Relaxed structures: Pm-3m ScRh3(110) on P42/mnm IrO2(100)

2 cells of ScRh3(110) on 3 of IrO2(100), with [1-10] along [01-1]; the film is strained by −0.5% and −0.6% in the plane and +0.6% along its normal. The learned potential PET-MAD placed the film on the substrate, for up to three pairs of terminations. DFT then relaxed up to 6 Å on each side of the interface, with the rest of the substrate held and the rest of the film rigid, and the same atoms of each slab alone.

The interface (18 Ir, 36 O, 30 Rh and 10 Sc atoms), relaxed in r2SCAN+rVV10:
94
Lattice="3.1588 4.4701 0 -6.3177 4.4701 0 0 0 40.32" pbc="T T F"
O -0.002 1.662 6.808
O -3.161 6.132 6.808
O -0.002 6.132 6.808
Ir -1.583 2.199 7.81
Ir -4.742 6.669 7.81
Ir -1.583 6.669 7.81
O -3.162 3.123 8.659
O -0.003 3.123 8.659
O -3.162 7.593 8.659
O -4.738 5.361 9.208
O -1.579 5.361 9.208
O 1.58 5.361 9.208
Ir 0 0.009 10.052
Ir -3.158 4.479 10.052
Ir 0 4.479 10.052
O -4.738 3.613 10.922
O -1.579 3.613 10.922
O 1.58 3.613 10.922
O 0 1.378 11.442
O -3.159 5.848 11.442
O 0 5.848 11.442
Ir -1.579 2.235 12.309
Ir 1.579 2.235 12.309
Ir -1.579 6.705 12.309
O -3.159 3.09 13.164
O 0 3.09 13.164
O -3.159 7.56 13.164
O -4.738 5.325 13.689
O -1.579 5.325 13.689
O 1.579 5.325 13.689
Ir -3.158 4.471 14.546
Ir 0 4.467 14.545
Ir -3.16 8.933 14.546
O -4.737 3.596 15.378
O -1.577 3.604 15.378
O 1.574 3.59 15.402
O 0.002 1.351 15.943
O -0.018 5.826 15.949
O -3.161 5.831 15.954
Ir -1.59 2.247 16.763
Ir -4.739 6.691 16.803
Ir -1.596 6.732 16.796
O -0.012 3.059 17.633
O -3.142 3.168 17.55
O -3.184 7.628 17.609
O 1.549 5.465 18.221
O -4.756 5.404 18.263
O -1.633 5.493 18.328
Ir -0.048 4.549 18.919
Ir -0.049 0.103 19.098
Ir -3.208 4.487 19.139
O 1.524 3.506 19.843
O -1.663 7.877 19.795
O -1.545 3.656 20.011
Sc -3.305 6.873 20.724
Rh -1.232 1.836 21.153
Sc 0.137 4.156 21.385
Rh -4.698 4.621 21.376
Rh -2.331 4.399 22.574
Rh -0.702 6.614 22.552
Rh 0.936 2.096 22.797
Rh 2.503 4.32 22.764
Sc -1.542 2.15 23.918
Rh -3 6.525 23.935
Rh 0.054 4.39 24.041
Sc -4.6 4.28 24.067
Rh 0.869 2.1 25.4
Rh -2.275 4.331 25.387
Rh 2.475 4.361 25.387
Rh -0.68 6.586 25.399
Rh -1.477 2.114 26.763
Rh -4.636 4.349 26.763
Sc 0.103 4.349 26.763
Sc -3.056 6.584 26.763
Rh 0.892 2.114 28.147
Rh -2.266 4.349 28.147
Rh 2.472 4.349 28.147
Rh -0.687 6.584 28.147
Sc -1.475 2.118 29.527
Sc -4.634 4.353 29.527
Rh 0.104 4.35 29.509
Rh -3.054 6.585 29.509
Rh 0.902 2.126 30.893
Rh 2.467 4.339 30.892
Rh -2.256 4.361 30.893
Rh -0.692 6.574 30.892
Rh -1.474 2.115 32.313
Rh -4.633 4.35 32.313
Sc 0.106 4.352 32.269
Sc -3.052 6.587 32.269
Rh 0.875 2.082 33.517
Rh -2.284 4.317 33.517
Rh 2.491 4.375 33.517
Rh -0.668 6.61 33.517

The strained slab of Pm-3m ScRh3(110) alone (30 Rh and 10 Sc atoms), relaxed in r2SCAN+rVV10:
40
Lattice="3.1588 4.4701 0 -6.3177 4.4701 0 0 0 25.6" pbc="T T F"
Rh -1.534 2.076 6.73
Rh -4.692 4.311 6.73
Sc 0.046 4.311 6.731
Sc -3.113 6.547 6.731
Rh 0.828 2.066 7.981
Rh -2.331 4.301 7.981
Rh 2.423 4.323 7.982
Rh -0.736 6.558 7.982
Sc -1.534 2.078 9.396
Sc -4.692 4.312 9.396
Rh 0.046 4.312 9.355
Rh -3.113 6.547 9.355
Rh 0.838 2.081 10.765
Rh -2.321 4.316 10.765
Rh 2.411 4.308 10.765
Rh -0.748 6.543 10.765
Rh -1.535 2.077 12.135
Rh -4.694 4.312 12.135
Sc 0.045 4.312 12.135
Sc -3.114 6.547 12.135
Rh 0.835 2.077 13.519
Rh -2.324 4.312 13.519
Rh 2.414 4.312 13.519
Rh -0.745 6.547 13.519
Sc -1.533 2.081 14.899
Sc -4.692 4.316 14.899
Rh 0.046 4.313 14.881
Rh -3.112 6.548 14.881
Rh 0.845 2.089 16.265
Rh -2.314 4.324 16.265
Rh 2.409 4.302 16.264
Rh -0.75 6.537 16.264
Sc 0.048 4.315 17.64
Sc -3.11 6.55 17.64
Rh -1.532 2.078 17.685
Rh -4.691 4.313 17.685
Rh 0.817 2.045 18.889
Rh -2.342 4.28 18.889
Rh 2.433 4.338 18.888
Rh -0.726 6.573 18.888

The interface (18 Ir, 36 O, 30 Rh and 10 Sc atoms), relaxed in r2SCAN+rVV10:
94
Lattice="3.1588 4.4701 0 -6.3177 4.4701 0 0 0 40.32" pbc="T T F"
O -0.002 1.662 6.829
O -3.161 6.132 6.829
O -0.002 6.132 6.829
Ir -1.583 2.199 7.831
Ir -4.742 6.669 7.831
Ir -1.583 6.669 7.831
O -3.162 3.123 8.681
O -0.003 3.123 8.681
O -3.162 7.593 8.681
O -4.738 5.361 9.23
O -1.579 5.361 9.23
O 1.58 5.361 9.23
Ir 0 0.009 10.073
Ir -3.158 4.479 10.073
Ir 0 4.479 10.073
O -4.738 3.613 10.944
O -1.579 3.613 10.944
O 1.58 3.613 10.944
O 0 1.378 11.464
O -3.159 5.848 11.464
O 0 5.848 11.464
Ir -1.579 2.235 12.331
Ir 1.579 2.235 12.331
Ir -1.579 6.705 12.331
O -3.159 3.09 13.185
O 0 3.09 13.185
O -3.159 7.56 13.185
O -4.738 5.325 13.711
O -1.579 5.325 13.711
O 1.579 5.325 13.711
Ir -3.156 4.468 14.567
Ir 0.002 4.464 14.568
Ir -3.156 8.937 14.566
O -4.734 3.604 15.401
O -1.578 3.587 15.407
O 1.584 3.592 15.404
O 0.009 1.345 15.984
O -3.159 5.827 15.97
O 0.01 5.822 15.974
Ir -1.561 2.229 16.82
Ir 1.581 2.246 16.818
Ir -1.581 6.717 16.797
O -3.156 3.151 17.578
O 0.009 3.153 17.604
O -3.146 7.629 17.601
O -1.587 5.441 18.237
O -4.728 5.422 18.316
O 1.616 5.438 18.307
Ir -3.139 4.467 19.005
Ir -6.282 4.494 19.124
Ir -0.004 4.556 19.067
O 1.481 3.438 19.803
O -1.539 3.494 19.758
O -4.652 3.52 19.987
Rh -0.621 6.243 21.043
Rh 0.62 1.92 21.092
Rh -2.256 4.334 21.402
Rh 2.163 4.287 21.426
Sc -4.78 4.123 22.04
Rh -3.283 6.439 22.509
Sc -1.668 2.036 22.615
Rh -0.061 4.218 22.661
Rh 0.773 1.922 23.866
Rh -0.931 6.477 23.884
Rh -2.557 4.204 23.964
Rh 2.362 4.244 23.979
Rh -1.661 1.98 25.31
Rh -4.83 4.197 25.275
Sc -0.085 4.207 25.284
Sc -3.245 6.444 25.288
Rh 0.703 1.977 26.675
Rh -2.455 4.212 26.675
Rh 2.283 4.212 26.675
Rh -0.876 6.447 26.675
Sc -1.666 1.977 28.058
Sc -4.825 4.212 28.058
Rh -0.086 4.212 28.058
Rh -3.245 6.447 28.058
Rh 0.7 1.971 29.433
Rh -2.458 4.206 29.433
Rh 2.286 4.215 29.431
Rh -0.873 6.45 29.431
Rh -1.664 1.976 30.844
Rh -4.822 4.211 30.844
Sc -0.085 4.213 30.776
Sc -3.244 6.448 30.776
Rh 0.713 1.985 32.197
Rh -2.446 4.22 32.197
Rh 2.278 4.2 32.2
Rh -0.881 6.435 32.2
Rh -0.083 4.21 33.449
Rh -3.242 6.446 33.449
Sc -1.66 1.976 33.478
Sc -4.818 4.211 33.478

The strained slab of Pm-3m ScRh3(110) alone (30 Rh and 10 Sc atoms), relaxed in r2SCAN+rVV10:
40
Lattice="3.1588 4.4701 0 -6.3177 4.4701 0 0 0 25.6" pbc="T T F"
Rh 0.761 1.952 6.706
Rh -2.398 4.186 6.705
Rh 2.317 4.153 6.706
Rh -0.841 6.387 6.706
Rh -0.04 4.17 7.913
Rh -3.199 6.405 7.913
Sc -1.62 1.936 7.961
Sc -4.778 4.17 7.96
Rh 0.74 1.921 9.34
Rh -2.419 4.157 9.34
Rh 2.338 4.183 9.34
Rh -0.821 6.418 9.34
Rh -1.619 1.935 10.73
Rh -4.778 4.17 10.73
Sc -0.04 4.171 10.689
Sc -3.199 6.405 10.689
Rh 0.749 1.935 12.084
Rh -2.409 4.17 12.084
Rh 2.329 4.17 12.084
Rh -0.83 6.405 12.084
Sc -1.62 1.935 13.467
Sc -4.779 4.17 13.467
Rh -0.04 4.17 13.467
Rh -3.199 6.405 13.467
Rh 0.746 1.928 14.842
Rh -2.412 4.163 14.842
Rh 2.332 4.173 14.841
Rh -0.827 6.408 14.841
Sc -0.039 4.171 16.185
Sc -3.198 6.406 16.185
Rh -1.618 1.933 16.253
Rh -4.777 4.168 16.253
Rh 0.759 1.942 17.606
Rh -2.4 4.178 17.606
Rh 2.323 4.158 17.609
Rh -0.835 6.393 17.609
Sc -1.614 1.934 18.888
Sc -4.773 4.169 18.888
Rh -0.037 4.168 18.858
Rh -3.196 6.403 18.858
